Relaxed structures from a DFT study of SO2 adsorbed on hydroxylated anatase TiO2(001), with 4.7 terminal OH per nm²

They can include metastable forms and reference structures, such as a clean host or a free molecule. Learned potentials proposed many of the starting structures, and made any amorphous part.

A slab (H12O80STi36), relaxed in r2SCAN+rVV10 with the first 63 atoms held:
129
Lattice="11.3252 0 0 0 11.3252 0 0 0 29" pbc="T T F"
H 8.209 0.358 5
H 1.219 0.565 5.51
H 5.074 3.08 5.616
O 7.602 0.597 5.709
H 11.316 2.146 5.725
O 0.296 0.587 5.818
O 3.492 0.589 5.821
H 3.692 1.567 5.768
H 7.426 2.144 5.76
O 11.254 3.138 5.788
O 4.137 3.077 5.883
O 7.269 3.125 5.881
O 0.017 5.879 6.621
O 3.733 5.895 6.627
O 7.56 5.909 6.598
O 11.28 9.149 6.622
O 3.805 9.166 6.598
O 7.571 9.197 6.658
Ti 11.31 4.165 7.205
Ti 3.755 10.856 7.22
Ti 7.536 10.867 7.233
Ti 3.772 4.221 7.28
Ti 7.527 4.213 7.252
Ti 11.322 10.812 7.269
Ti -0.001 7.499 7.414
Ti 3.772 7.538 7.405
Ti 7.549 7.511 7.417
O 9.453 11.131 7.65
O 5.666 11.151 7.643
O 1.909 3.917 7.657
O 9.411 4.004 7.693
O 5.644 4.198 7.778
O 5.663 7.532 7.775
O 9.434 7.519 7.785
O 1.884 7.566 7.78
O 1.871 10.9 7.752
O 3.765 3.738 9.233
O 7.541 3.722 9.218
O 11.323 3.737 9.187
O 7.551 11.246 9.197
O 11.315 11.25 9.237
O 3.781 11.277 9.204
O 3.774 7.502 9.328
O 7.546 7.479 9.333
O 11.324 7.494 9.337
Ti 1.874 3.714 9.639
Ti 9.431 3.734 9.633
Ti 5.655 11.305 9.639
Ti 9.438 11.298 9.65
Ti 5.659 3.75 9.663
Ti 1.887 7.501 9.727
Ti 5.658 7.518 9.728
Ti 9.437 7.51 9.728
Ti 1.89 11.271 9.658
O 1.877 1.839 10.058
O 5.665 1.846 10.059
O 9.434 1.844 10.06
O 1.883 5.615 10.093
O 5.657 5.631 10.125
O 9.435 5.617 10.103
O 1.894 9.389 10.119
O 5.66 9.404 10.093
O 9.427 9.398 10.096
O 5.648 11.285 11.599
O 9.44 11.295 11.637
O 1.877 3.723 11.669
O 5.665 3.721 11.693
O 9.426 3.724 11.679
O 1.883 7.512 11.671
O 5.658 7.518 11.701
O 9.427 7.508 11.688
O 1.877 11.295 11.66
Ti 1.876 9.413 12.045
Ti 5.651 9.408 12.032
Ti 9.431 9.413 12.03
Ti 5.653 1.825 12.073
Ti 1.886 1.865 12.104
Ti 9.434 1.864 12.097
Ti 1.879 5.614 12.097
Ti 5.666 5.586 12.125
Ti 9.433 5.6 12.126
O 3.766 9.414 12.438
O 7.541 9.41 12.425
O 11.316 9.378 12.439
O 3.768 1.843 12.529
O 7.549 1.82 12.508
O 11.318 1.827 12.543
O 3.777 5.619 12.528
O 11.322 5.591 12.539
O 7.54 5.616 12.575
O 5.671 1.378 13.961
O 1.896 6.029 13.991
O 1.874 9.411 13.996
O 9.427 9.431 13.976
O 5.658 9.494 13.983
O 1.892 1.733 14.09
O 9.408 1.686 14.087
O 5.631 5.775 14.115
O 9.45 5.861 14.068
Ti 7.539 9.396 14.344
Ti 3.762 9.433 14.357
Ti 11.305 9.397 14.361
Ti 0.012 1.449 14.513
Ti 3.791 1.416 14.506
Ti 7.535 1.381 14.467
Ti 0.01 6.075 14.513
Ti 3.77 6.097 14.481
Ti 7.555 6.046 14.557
O 3.817 7.778 15.114
O 7.514 7.772 15.114
O 11.309 7.776 15.141
O 0.001 11.107 15.072
O 7.606 11.044 15.187
O 3.716 11.063 15.164
O 4.137 2.513 15.866
O 7.145 2.508 15.857
H 3.882 3.48 15.949
O 0.244 5.002 15.898
O 3.417 4.968 15.9
O 11.271 2.472 16.041
H 0.08 4.024 16.037
O 7.614 5.051 16
H 6.188 2.541 16.065
H 7.541 4.063 16.058
H 2.481 4.962 16.167
H 10.758 2.08 16.767
O 9.616 9.707 17.074
S 8.857 10.835 17.545
O 9.499 0.803 17.559

A slab (H12O80STi36), relaxed in r2SCAN+rVV10 with the first 63 atoms held:
129
Lattice="11.3252 0 0 0 11.3252 0 0 0 29" pbc="T T F"
H 8.209 0.358 5
H 1.219 0.565 5.51
H 5.074 3.08 5.616
O 7.602 0.597 5.709
H 11.316 2.146 5.725
O 0.296 0.587 5.818
O 3.492 0.589 5.821
H 3.692 1.567 5.768
H 7.426 2.144 5.76
O 11.254 3.138 5.788
O 4.137 3.077 5.883
O 7.269 3.125 5.881
O 0.017 5.879 6.621
O 3.733 5.895 6.627
O 7.56 5.909 6.598
O 11.28 9.149 6.622
O 3.805 9.166 6.598
O 7.571 9.197 6.658
Ti 11.31 4.165 7.205
Ti 3.755 10.856 7.22
Ti 7.536 10.867 7.233
Ti 3.772 4.221 7.28
Ti 7.527 4.213 7.252
Ti 11.322 10.812 7.269
Ti -0.001 7.499 7.414
Ti 3.772 7.538 7.405
Ti 7.549 7.511 7.417
O 9.453 11.131 7.65
O 5.666 11.151 7.643
O 1.909 3.917 7.657
O 9.411 4.004 7.693
O 5.644 4.198 7.778
O 5.663 7.532 7.775
O 9.434 7.519 7.785
O 1.884 7.566 7.78
O 1.871 10.9 7.752
O 3.765 3.738 9.233
O 7.541 3.722 9.218
O 11.323 3.737 9.187
O 7.551 11.246 9.197
O 11.315 11.25 9.237
O 3.781 11.277 9.204
O 3.774 7.502 9.328
O 7.546 7.479 9.333
O 11.324 7.494 9.337
Ti 1.874 3.714 9.639
Ti 9.431 3.734 9.633
Ti 5.655 11.305 9.639
Ti 9.438 11.298 9.65
Ti 5.659 3.75 9.663
Ti 1.887 7.501 9.727
Ti 5.658 7.518 9.728
Ti 9.437 7.51 9.728
Ti 1.89 11.271 9.658
O 1.877 1.839 10.058
O 5.665 1.846 10.059
O 9.434 1.844 10.06
O 1.883 5.615 10.093
O 5.657 5.631 10.125
O 9.435 5.617 10.103
O 1.894 9.389 10.119
O 5.66 9.404 10.093
O 9.427 9.398 10.096
O 5.646 11.288 11.607
O 9.438 11.294 11.638
O 1.862 3.721 11.669
O 5.668 3.722 11.692
O 9.435 3.724 11.678
O 1.892 7.511 11.675
O 5.659 7.518 11.699
O 9.426 7.509 11.686
O 1.89 11.293 11.657
Ti 1.895 9.412 12.045
Ti 5.655 9.41 12.03
Ti 9.433 9.413 12.03
Ti 5.652 1.83 12.083
Ti 1.884 1.859 12.105
Ti 9.432 1.864 12.094
Ti 1.876 5.608 12.094
Ti 5.665 5.588 12.123
Ti 9.433 5.601 12.122
O 0 9.384 12.427
O 7.545 9.415 12.427
O 3.761 1.849 12.532
O 7.553 1.815 12.505
O 11.315 1.8 12.544
O 3.774 5.608 12.521
O 11.317 5.604 12.537
O 3.775 9.417 12.451
O 7.541 5.616 12.571
O 5.67 1.454 13.981
O 1.89 5.992 13.995
O 1.885 9.425 13.998
O 9.434 9.402 13.977
O 5.664 9.471 13.979
O 1.875 1.732 14.091
O 9.416 1.721 14.089
O 5.631 5.791 14.109
O 9.448 5.867 14.069
Ti 0.002 9.398 14.339
Ti 7.547 9.411 14.346
Ti 3.788 9.438 14.377
Ti 0.003 1.436 14.515
Ti 3.785 1.436 14.517
Ti 7.545 1.399 14.472
Ti 0.007 6.082 14.514
Ti 3.764 6.084 14.474
Ti 7.558 6.052 14.549
O 3.782 7.758 15.097
O 7.513 7.77 15.139
O 11.316 7.786 15.141
O 3.71 11.08 15.145
O 7.61 11.061 15.118
O 11.292 11.095 15.088
O 4.065 2.499 15.909
O 7.215 2.507 15.908
O 0.218 5.022 15.911
O 3.444 4.985 15.927
O 11.283 2.476 16.048
H 3.867 3.477 15.986
H 0.087 4.038 16.028
O 7.588 5.059 15.994
H 7.522 4.067 16.054
H 6.289 2.47 16.209
H 2.515 4.99 16.215
H 10.777 2.176 16.811
O 5.535 9.297 16.978
S 5.905 7.992 17.479
O 6.98 7.924 18.428

A slab (H12O80STi36), relaxed in r2SCAN+rVV10 with the first 63 atoms held:
129
Lattice="11.3252 0 0 0 11.3252 0 0 0 29" pbc="T T F"
H 8.209 0.358 5
H 1.219 0.565 5.51
H 5.074 3.08 5.616
O 7.602 0.597 5.709
H 11.316 2.146 5.725
O 0.296 0.587 5.818
O 3.492 0.589 5.821
H 3.692 1.567 5.768
H 7.426 2.144 5.76
O 11.254 3.138 5.788
O 4.137 3.077 5.883
O 7.269 3.125 5.881
O 0.017 5.879 6.621
O 3.733 5.895 6.627
O 7.56 5.909 6.598
O 11.28 9.149 6.622
O 3.805 9.166 6.598
O 7.571 9.197 6.658
Ti 11.31 4.165 7.205
Ti 3.755 10.856 7.22
Ti 7.536 10.867 7.233
Ti 3.772 4.221 7.28
Ti 7.527 4.213 7.252
Ti 11.322 10.812 7.269
Ti -0.001 7.499 7.414
Ti 3.772 7.538 7.405
Ti 7.549 7.511 7.417
O 9.453 11.131 7.65
O 5.666 11.151 7.643
O 1.909 3.917 7.657
O 9.411 4.004 7.693
O 5.644 4.198 7.778
O 5.663 7.532 7.775
O 9.434 7.519 7.785
O 1.884 7.566 7.78
O 1.871 10.9 7.752
O 3.765 3.738 9.233
O 7.541 3.722 9.218
O 11.323 3.737 9.187
O 7.551 11.246 9.197
O 11.315 11.25 9.237
O 3.781 11.277 9.204
O 3.774 7.502 9.328
O 7.546 7.479 9.333
O 11.324 7.494 9.337
Ti 1.874 3.714 9.639
Ti 9.431 3.734 9.633
Ti 5.655 11.305 9.639
Ti 9.438 11.298 9.65
Ti 5.659 3.75 9.663
Ti 1.887 7.501 9.727
Ti 5.658 7.518 9.728
Ti 9.437 7.51 9.728
Ti 1.89 11.271 9.658
O 1.877 1.839 10.058
O 5.665 1.846 10.059
O 9.434 1.844 10.06
O 1.883 5.615 10.093
O 5.657 5.631 10.125
O 9.435 5.617 10.103
O 1.894 9.389 10.119
O 5.66 9.404 10.093
O 9.427 9.398 10.096
O 5.647 11.286 11.602
O 9.446 11.296 11.64
O 1.874 3.721 11.672
O 5.672 3.721 11.693
O 9.421 3.726 11.675
O 1.888 7.51 11.672
O 5.659 7.518 11.701
O 9.432 7.509 11.687
O 1.883 11.292 11.654
Ti 1.884 9.411 12.039
Ti 5.663 9.409 12.031
Ti 9.44 9.415 12.034
Ti 5.658 1.826 12.077
Ti 1.881 1.857 12.107
Ti 9.431 1.871 12.092
Ti 1.876 5.609 12.096
Ti 5.67 5.586 12.124
Ti 9.43 5.604 12.127
O 0.002 9.377 12.439
O 3.773 9.411 12.439
O 7.549 9.411 12.425
O 3.768 1.848 12.527
O 7.55 1.81 12.511
O 11.311 1.827 12.54
O 3.776 5.613 12.529
O 11.32 5.592 12.539
O 7.538 5.624 12.573
O 5.664 1.404 13.971
O 1.894 6.022 13.994
O 1.887 9.423 13.994
O 9.44 9.423 13.978
O 5.661 9.5 13.983
O 1.887 1.667 14.074
O 9.411 1.742 14.093
O 5.63 5.772 14.116
O 9.446 5.861 14.067
Ti 7.554 9.412 14.347
Ti 0.007 9.395 14.361
Ti 3.777 9.423 14.353
Ti 3.788 1.413 14.494
Ti 7.54 1.395 14.482
Ti 11.303 1.443 14.513
Ti 0.004 6.073 14.512
Ti 3.771 6.088 14.475
Ti 7.554 6.058 14.562
O 3.824 7.774 15.1
O 7.517 7.78 15.12
O 11.296 7.774 15.139
O 7.606 11.061 15.143
O 11.301 11.103 15.076
O 3.718 11.057 15.203
O 4.06 2.504 15.864
O 7.151 2.526 15.876
H 3.833 3.481 15.95
O 0.224 5.002 15.901
O 3.417 4.969 15.906
O 0.01 2.456 16.047
H 0.09 4.02 16.038
O 7.611 5.066 16.006
H 6.207 2.538 16.117
H 7.542 4.077 16.064
H 2.481 4.984 16.174
H 0.464 2.026 16.791
O 1.739 9.681 17.066
O 1.737 0.769 17.593
S 2.447 10.838 17.551

A slab (H12O80STi36), relaxed in r2SCAN+rVV10 with the first 63 atoms held:
129
Lattice="11.3252 0 0 0 11.3252 0 0 0 29" pbc="T T F"
H 8.209 0.358 5
H 1.219 0.565 5.51
H 5.074 3.08 5.616
O 7.602 0.597 5.709
H 11.316 2.146 5.725
O 0.296 0.587 5.818
O 3.492 0.589 5.821
H 3.692 1.567 5.768
H 7.426 2.144 5.76
O 11.254 3.138 5.788
O 4.137 3.077 5.883
O 7.269 3.125 5.881
O 0.017 5.879 6.621
O 3.733 5.895 6.627
O 7.56 5.909 6.598
O 11.28 9.149 6.622
O 3.805 9.166 6.598
O 7.571 9.197 6.658
Ti 11.31 4.165 7.205
Ti 3.755 10.856 7.22
Ti 7.536 10.867 7.233
Ti 3.772 4.221 7.28
Ti 7.527 4.213 7.252
Ti 11.322 10.812 7.269
Ti -0.001 7.499 7.414
Ti 3.772 7.538 7.405
Ti 7.549 7.511 7.417
O 9.453 11.131 7.65
O 5.666 11.151 7.643
O 1.909 3.917 7.657
O 9.411 4.004 7.693
O 5.644 4.198 7.778
O 5.663 7.532 7.775
O 9.434 7.519 7.785
O 1.884 7.566 7.78
O 1.871 10.9 7.752
O 3.765 3.738 9.233
O 7.541 3.722 9.218
O 11.323 3.737 9.187
O 7.551 11.246 9.197
O 11.315 11.25 9.237
O 3.781 11.277 9.204
O 3.774 7.502 9.328
O 7.546 7.479 9.333
O 11.324 7.494 9.337
Ti 1.874 3.714 9.639
Ti 9.431 3.734 9.633
Ti 5.655 11.305 9.639
Ti 9.438 11.298 9.65
Ti 5.659 3.75 9.663
Ti 1.887 7.501 9.727
Ti 5.658 7.518 9.728
Ti 9.437 7.51 9.728
Ti 1.89 11.271 9.658
O 1.877 1.839 10.058
O 5.665 1.846 10.059
O 9.434 1.844 10.06
O 1.883 5.615 10.093
O 5.657 5.631 10.125
O 9.435 5.617 10.103
O 1.894 9.389 10.119
O 5.66 9.404 10.093
O 9.427 9.398 10.096
O 5.618 11.284 11.596
O 9.465 11.294 11.634
O 1.865 3.723 11.673
O 5.678 3.72 11.696
O 9.42 3.723 11.68
O 1.892 7.517 11.661
O 5.685 7.519 11.706
O 9.393 7.508 11.694
O 1.881 11.293 11.659
Ti 1.888 9.414 12.04
Ti 5.646 9.408 12.029
Ti 9.435 9.413 12.026
Ti 5.64 1.83 12.065
Ti 1.88 1.868 12.102
Ti 9.443 1.867 12.086
Ti 1.883 5.622 12.097
Ti 9.407 5.602 12.15
Ti 5.684 5.59 12.153
O 3.769 9.405 12.446
O 11.321 9.364 12.429
O 7.542 9.474 12.421
O 7.552 1.793 12.487
O 3.757 1.856 12.527
O 3.776 5.61 12.537
O 11.317 5.601 12.54
O 11.318 1.816 12.552
O 7.539 5.593 12.671
O 5.664 1.373 13.943
O 1.89 6.12 13.963
O 1.877 9.41 14
O 9.43 9.412 13.975
O 5.663 9.464 13.987
O 1.881 1.701 14.097
O 9.414 1.689 14.08
O 5.623 5.761 14.105
O 9.457 5.821 14.069
Ti 7.543 9.419 14.321
Ti 11.319 9.38 14.344
Ti 7.537 1.391 14.421
Ti 3.77 9.425 14.372
Ti 0 1.422 14.521
Ti 3.789 1.415 14.497
Ti 0.009 6.075 14.502
Ti 3.76 6.097 14.494
Ti 7.545 5.979 14.721
O 7.532 7.71 15.024
O 3.824 7.78 15.141
O 7.602 11.056 15.125
O 11.295 11.082 15.095
O 11.28 7.778 15.155
O 3.728 11.06 15.168
O 7.131 2.667 15.703
O 4.15 2.556 15.812
H 6.159 2.765 15.801
O 0.39 4.963 15.839
H 3.833 3.508 15.914
O 3.298 4.951 15.854
H 0.123 4.02 16.016
H 2.332 4.917 16.024
O 11.259 2.451 16.057
O 8.705 5.411 16.327
O 6.426 5.447 16.406
H 10.903 2.101 16.88
H 7.532 3.272 17.103
S 7.599 5.361 17.394
O 7.618 3.877 17.914
